Relaxed structures from a DFT study of H2 adsorbed on amorphous Si3N4 with 4.3 NH2 and 4.3 NH per nm²

They can include metastable forms and reference structures, such as a clean host or a free molecule. Learned potentials proposed many of the starting structures, and made any amorphous part.

A slab (H30N46Si31), relaxed in r2SCAN+rVV10 with the first 39 atoms held:
107
Lattice="10.7284 0 0 0.5929 10.8538 0 0 0 26" pbc="T T F"
H 2.188 4.547 5
H 5.754 2.33 5.18
H 10.494 4.261 5.169
H 3.997 7.335 5.398
H 6.981 8.052 5.417
H 3.483 2.948 5.589
H 6.258 10.457 5.727
H 5.228 4.859 5.786
Si 1.007 4.577 5.898
H 1.956 8.568 6.009
H 10.335 1.802 6.179
N 3.734 6.919 6.282
Si 5.192 1.868 6.478
N 3.711 2.662 6.536
N 8.811 6.255 6.483
H 2.967 10.382 6.474
N 5.474 0.144 6.553
H 8.732 0.884 6.606
H 11.187 8.916 6.608
N 0.959 6.191 6.706
Si 7.428 7.49 6.714
N 8.138 0.096 6.828
Si 4.791 5.75 6.882
Si 2.231 7.385 6.867
N 10.335 8.554 7.019
N 1.193 3.546 7.276
Si 10.277 6.88 7.401
N 3.258 10.443 7.433
Si 10.619 2.415 7.501
N 6.178 6.616 7.522
Si 6.697 0.455 7.707
N 6.376 2.136 7.84
Si 2.889 3.427 7.774
Si 9.291 9.658 7.783
Si 8.696 4.95 7.914
N 7.897 8.588 7.904
N 9.094 3.269 7.985
N 3.942 4.813 8.137
N 2.371 7.853 8.543
Si 2.261 0.795 8.616
N 0.539 1.137 8.562
Si 3.485 9.261 8.629
Si 7.496 3.029 8.838
N 9.802 5.961 8.787
N 7.274 4.741 8.892
N 3.076 2.262 8.998
N 4.979 8.626 8.999
Si 6.638 8.917 9.039
Si 6.423 6.2 9.216
N 7.102 10.53 9.343
N 9.645 10.519 9.315
Si 3.917 5.099 9.822
N 3.425 10.559 9.807
Si 10.524 0.268 9.898
Si 1.963 7.07 10.101
N 7.035 7.59 10.099
N 5.012 6.284 10.248
N 2.292 5.347 10.267
Si 10.039 5.743 10.449
N 7.786 2.459 10.458
Si 8.424 10.336 10.509
Si 3.653 2.448 10.622
N 4.633 3.794 10.599
Si 4.7 7.945 10.615
N 0.964 9.682 10.612
N 10.529 4.111 10.825
N 11.11 7.055 10.76
N 3.034 7.994 11.142
N 4.74 1.268 11.237
N 10.479 1.356 11.269
Si 9.432 2.774 11.274
Si 4.377 10.706 11.262
Si 1.464 4.261 11.392
Si 10.637 8.576 11.423
N 8.96 8.861 11.372
Si 6.448 1.771 11.543
H 5.075 4.039 11.477
N 8.731 6.025 11.516
Si 7.918 7.508 11.542
N 2.225 2.697 11.584
N 5.26 9.278 11.587
Si 2.144 9.368 11.839
N 7.384 0.386 11.896
Si 1.268 1.398 12.226
H 8.58 5.317 12.226
N 2.943 10.833 12.316
H 5.777 9.128 12.447
H 7.858 10.674 12.723
N 6.199 2.823 12.865
N 8.999 3.212 12.901
N 0.859 8.813 12.877
N 1.594 4.98 12.954
N 7.028 7.64 13.03
H 1.223 5.913 13.065
H 6.87 3.511 13.167
H 6.335 6.925 13.217
H 8.525 2.477 13.414
H 5.318 2.842 13.35
H 9.844 3.431 13.422
H 4.066 5.431 13.564
H 0.967 8.148 13.628
H 1.345 4.391 13.738
N 0.779 1.826 13.833
H 7.612 7.742 13.85
H 4.745 5.427 13.881
H 10.718 1.284 14.163
H 1.53 1.709 14.503

A slab (H30N46Si31), relaxed in r2SCAN+rVV10 with the first 39 atoms held:
107
Lattice="10.7284 0 0 0.5929 10.8538 0 0 0 26" pbc="T T F"
H 2.188 4.547 5
H 5.754 2.33 5.18
H 10.494 4.261 5.169
H 3.997 7.335 5.398
H 6.981 8.052 5.417
H 3.483 2.948 5.589
H 6.258 10.457 5.727
H 5.228 4.859 5.786
Si 1.007 4.577 5.898
H 1.956 8.568 6.009
H 10.335 1.802 6.179
N 3.734 6.919 6.282
Si 5.192 1.868 6.478
N 3.711 2.662 6.536
N 8.811 6.255 6.483
H 2.967 10.382 6.474
N 5.474 0.144 6.553
H 8.732 0.884 6.606
H 11.187 8.916 6.608
N 0.959 6.191 6.706
Si 7.428 7.49 6.714
N 8.138 0.096 6.828
Si 4.791 5.75 6.882
Si 2.231 7.385 6.867
N 10.335 8.554 7.019
N 1.193 3.546 7.276
Si 10.277 6.88 7.401
N 3.258 10.443 7.433
Si 10.619 2.415 7.501
N 6.178 6.616 7.522
Si 6.697 0.455 7.707
N 6.376 2.136 7.84
Si 2.889 3.427 7.774
Si 9.291 9.658 7.783
Si 8.696 4.95 7.914
N 7.897 8.588 7.904
N 9.094 3.269 7.985
N 3.942 4.813 8.137
N 2.371 7.853 8.543
Si 2.261 0.795 8.616
N 0.538 1.137 8.562
Si 3.486 9.261 8.629
Si 7.496 3.03 8.838
N 9.803 5.959 8.787
N 7.274 4.741 8.891
N 3.076 2.261 8.996
N 4.979 8.625 9
Si 6.638 8.917 9.04
Si 6.424 6.2 9.216
N 7.101 10.531 9.343
N 9.644 10.519 9.316
Si 3.917 5.099 9.823
N 3.425 10.558 9.807
Si 10.523 0.268 9.897
Si 1.962 7.068 10.1
N 7.039 7.589 10.098
N 5.013 6.284 10.248
N 2.291 5.346 10.266
Si 10.039 5.741 10.45
N 7.787 2.461 10.458
Si 8.422 10.339 10.51
Si 3.652 2.448 10.621
N 4.63 3.793 10.597
Si 4.699 7.944 10.616
N 0.964 9.682 10.61
N 10.53 4.112 10.833
N 11.108 7.055 10.759
N 3.032 7.993 11.142
N 4.74 1.269 11.238
N 10.478 1.353 11.27
Si 9.433 2.773 11.275
Si 4.378 10.706 11.261
Si 1.469 4.262 11.397
Si 10.636 8.576 11.419
N 8.958 8.865 11.378
Si 6.447 1.776 11.541
H 5.078 4.027 11.476
N 8.726 6.022 11.512
Si 7.92 7.508 11.543
N 2.222 2.693 11.58
N 5.262 9.277 11.586
Si 2.145 9.367 11.836
N 7.381 0.391 11.896
Si 1.268 1.397 12.226
H 8.588 5.325 12.235
N 2.944 10.831 12.316
H 5.764 9.119 12.452
H 7.861 10.681 12.725
N 6.192 2.855 12.842
N 9.004 3.195 12.91
N 0.858 8.814 12.875
N 1.615 4.976 12.956
N 7.039 7.64 13.037
H 1.291 5.925 13.071
H 6.908 3.47 13.194
H 6.406 6.883 13.267
H 8.566 2.433 13.417
H 5.358 2.798 13.401
H 9.85 3.43 13.421
H 0.967 8.142 13.621
H 1.365 4.399 13.748
N 0.784 1.823 13.834
H 7.623 7.829 13.841
H 10.724 1.282 14.171
H 9.756 10.121 14.337
H 1.538 1.707 14.5
H 9.298 10.377 14.869

A slab (H30N46Si31), relaxed in r2SCAN+rVV10 with the first 39 atoms held:
107
Lattice="10.7284 0 0 0.5929 10.8538 0 0 0 26" pbc="T T F"
H 2.188 4.547 5
H 5.754 2.33 5.18
H 10.494 4.261 5.169
H 3.997 7.335 5.398
H 6.981 8.052 5.417
H 3.483 2.948 5.589
H 6.258 10.457 5.727
H 5.228 4.859 5.786
Si 1.007 4.577 5.898
H 1.956 8.568 6.009
H 10.335 1.802 6.179
N 3.734 6.919 6.282
Si 5.192 1.868 6.478
N 3.711 2.662 6.536
N 8.811 6.255 6.483
H 2.967 10.382 6.474
N 5.474 0.144 6.553
H 8.732 0.884 6.606
H 11.187 8.916 6.608
N 0.959 6.191 6.706
Si 7.428 7.49 6.714
N 8.138 0.096 6.828
Si 4.791 5.75 6.882
Si 2.231 7.385 6.867
N 10.335 8.554 7.019
N 1.193 3.546 7.276
Si 10.277 6.88 7.401
N 3.258 10.443 7.433
Si 10.619 2.415 7.501
N 6.178 6.616 7.522
Si 6.697 0.455 7.707
N 6.376 2.136 7.84
Si 2.889 3.427 7.774
Si 9.291 9.658 7.783
Si 8.696 4.95 7.914
N 7.897 8.588 7.904
N 9.094 3.269 7.985
N 3.942 4.813 8.137
N 2.371 7.853 8.543
Si 2.261 0.795 8.616
N 0.539 1.137 8.562
Si 3.485 9.261 8.629
Si 7.496 3.029 8.838
N 9.802 5.961 8.787
N 7.274 4.741 8.892
N 3.076 2.262 8.998
N 4.979 8.626 8.999
Si 6.638 8.917 9.039
Si 6.424 6.2 9.216
N 7.101 10.531 9.343
N 9.645 10.52 9.315
Si 3.917 5.099 9.822
N 3.425 10.559 9.807
Si 10.524 0.268 9.898
Si 1.963 7.07 10.101
N 7.035 7.59 10.098
N 5.012 6.284 10.248
N 2.291 5.347 10.266
Si 10.039 5.743 10.449
N 7.786 2.46 10.458
Si 8.424 10.337 10.509
Si 3.653 2.448 10.622
N 4.632 3.794 10.599
Si 4.7 7.945 10.615
N 0.964 9.683 10.611
N 10.529 4.112 10.826
N 11.11 7.055 10.76
N 3.033 7.994 11.142
N 4.74 1.268 11.238
N 10.479 1.356 11.269
Si 9.432 2.775 11.274
Si 4.377 10.706 11.262
Si 1.465 4.261 11.392
Si 10.636 8.576 11.423
N 8.959 8.862 11.373
Si 6.448 1.772 11.543
H 5.077 4.038 11.476
N 8.731 6.025 11.515
Si 7.919 7.508 11.542
N 2.224 2.697 11.584
N 5.26 9.278 11.587
Si 2.144 9.368 11.839
N 7.383 0.388 11.896
Si 1.268 1.399 12.226
H 8.581 5.318 12.227
N 2.943 10.833 12.316
H 5.775 9.127 12.447
H 7.857 10.674 12.723
N 6.198 2.828 12.862
N 8.999 3.212 12.902
N 0.859 8.814 12.876
N 1.601 4.981 12.953
N 7.029 7.639 13.03
H 1.238 5.918 13.063
H 6.871 3.512 13.167
H 6.341 6.92 13.22
H 8.525 2.476 13.414
H 5.32 2.844 13.353
H 9.844 3.429 13.422
H 4.081 5.471 13.648
H 0.966 8.15 13.628
H 1.348 4.396 13.739
N 0.779 1.827 13.832
H 7.613 7.749 13.849
H 4.731 5.494 14.018
H 10.72 1.284 14.164
H 1.531 1.712 14.502

A slab (H30N46Si31), relaxed in r2SCAN+rVV10 with the first 39 atoms held:
107
Lattice="10.7284 0 0 0.5929 10.8538 0 0 0 26" pbc="T T F"
H 2.188 4.547 5
H 5.754 2.33 5.18
H 10.494 4.261 5.169
H 3.997 7.335 5.398
H 6.981 8.052 5.417
H 3.483 2.948 5.589
H 6.258 10.457 5.727
H 5.228 4.859 5.786
Si 1.007 4.577 5.898
H 1.956 8.568 6.009
H 10.335 1.802 6.179
N 3.734 6.919 6.282
Si 5.192 1.868 6.478
N 3.711 2.662 6.536
N 8.811 6.255 6.483
H 2.967 10.382 6.474
N 5.474 0.144 6.553
H 8.732 0.884 6.606
H 11.187 8.916 6.608
N 0.959 6.191 6.706
Si 7.428 7.49 6.714
N 8.138 0.096 6.828
Si 4.791 5.75 6.882
Si 2.231 7.385 6.867
N 10.335 8.554 7.019
N 1.193 3.546 7.276
Si 10.277 6.88 7.401
N 3.258 10.443 7.433
Si 10.619 2.415 7.501
N 6.178 6.616 7.522
Si 6.697 0.455 7.707
N 6.376 2.136 7.84
Si 2.889 3.427 7.774
Si 9.291 9.658 7.783
Si 8.696 4.95 7.914
N 7.897 8.588 7.904
N 9.094 3.269 7.985
N 3.942 4.813 8.137
N 2.371 7.853 8.543
Si 2.261 0.795 8.616
N 0.539 1.138 8.562
Si 3.485 9.261 8.629
Si 7.496 3.029 8.838
N 9.802 5.961 8.787
N 7.274 4.741 8.892
N 3.076 2.262 8.998
N 4.979 8.626 8.999
Si 6.638 8.917 9.039
Si 6.423 6.2 9.216
N 7.102 10.53 9.343
N 9.645 10.52 9.315
Si 3.917 5.099 9.822
N 3.425 10.559 9.807
Si 10.524 0.268 9.898
Si 1.963 7.07 10.101
N 7.035 7.59 10.099
N 5.012 6.284 10.248
N 2.292 5.347 10.267
Si 10.039 5.743 10.449
N 7.786 2.459 10.458
Si 8.424 10.336 10.509
Si 3.653 2.448 10.622
N 4.632 3.794 10.599
Si 4.7 7.945 10.615
N 0.964 9.682 10.611
N 10.529 4.112 10.825
N 11.11 7.055 10.76
N 3.033 7.994 11.142
N 4.74 1.268 11.238
N 10.479 1.357 11.269
Si 9.432 2.774 11.274
Si 4.377 10.706 11.262
Si 1.464 4.261 11.391
Si 10.637 8.576 11.422
N 8.96 8.861 11.372
Si 6.448 1.771 11.543
H 5.075 4.04 11.476
N 8.731 6.025 11.515
Si 7.919 7.508 11.542
N 2.224 2.697 11.584
N 5.26 9.278 11.587
Si 2.144 9.368 11.839
N 7.384 0.387 11.895
Si 1.268 1.399 12.226
H 8.581 5.317 12.227
N 2.943 10.833 12.316
H 5.778 9.128 12.446
H 7.858 10.674 12.723
N 6.199 2.823 12.866
N 8.999 3.212 12.901
N 0.859 8.814 12.876
N 1.596 4.981 12.953
N 7.03 7.641 13.03
H 1.23 5.916 13.062
H 6.868 3.514 13.165
H 6.338 6.926 13.22
H 5.317 2.846 13.348
H 8.523 2.478 13.414
H 9.844 3.428 13.422
H 4.071 5.453 13.567
H 0.966 8.149 13.628
H 1.346 4.395 13.739
N 0.779 1.827 13.832
H 7.614 7.748 13.849
H 4.745 5.451 13.894
H 10.72 1.284 14.164
H 1.531 1.712 14.502
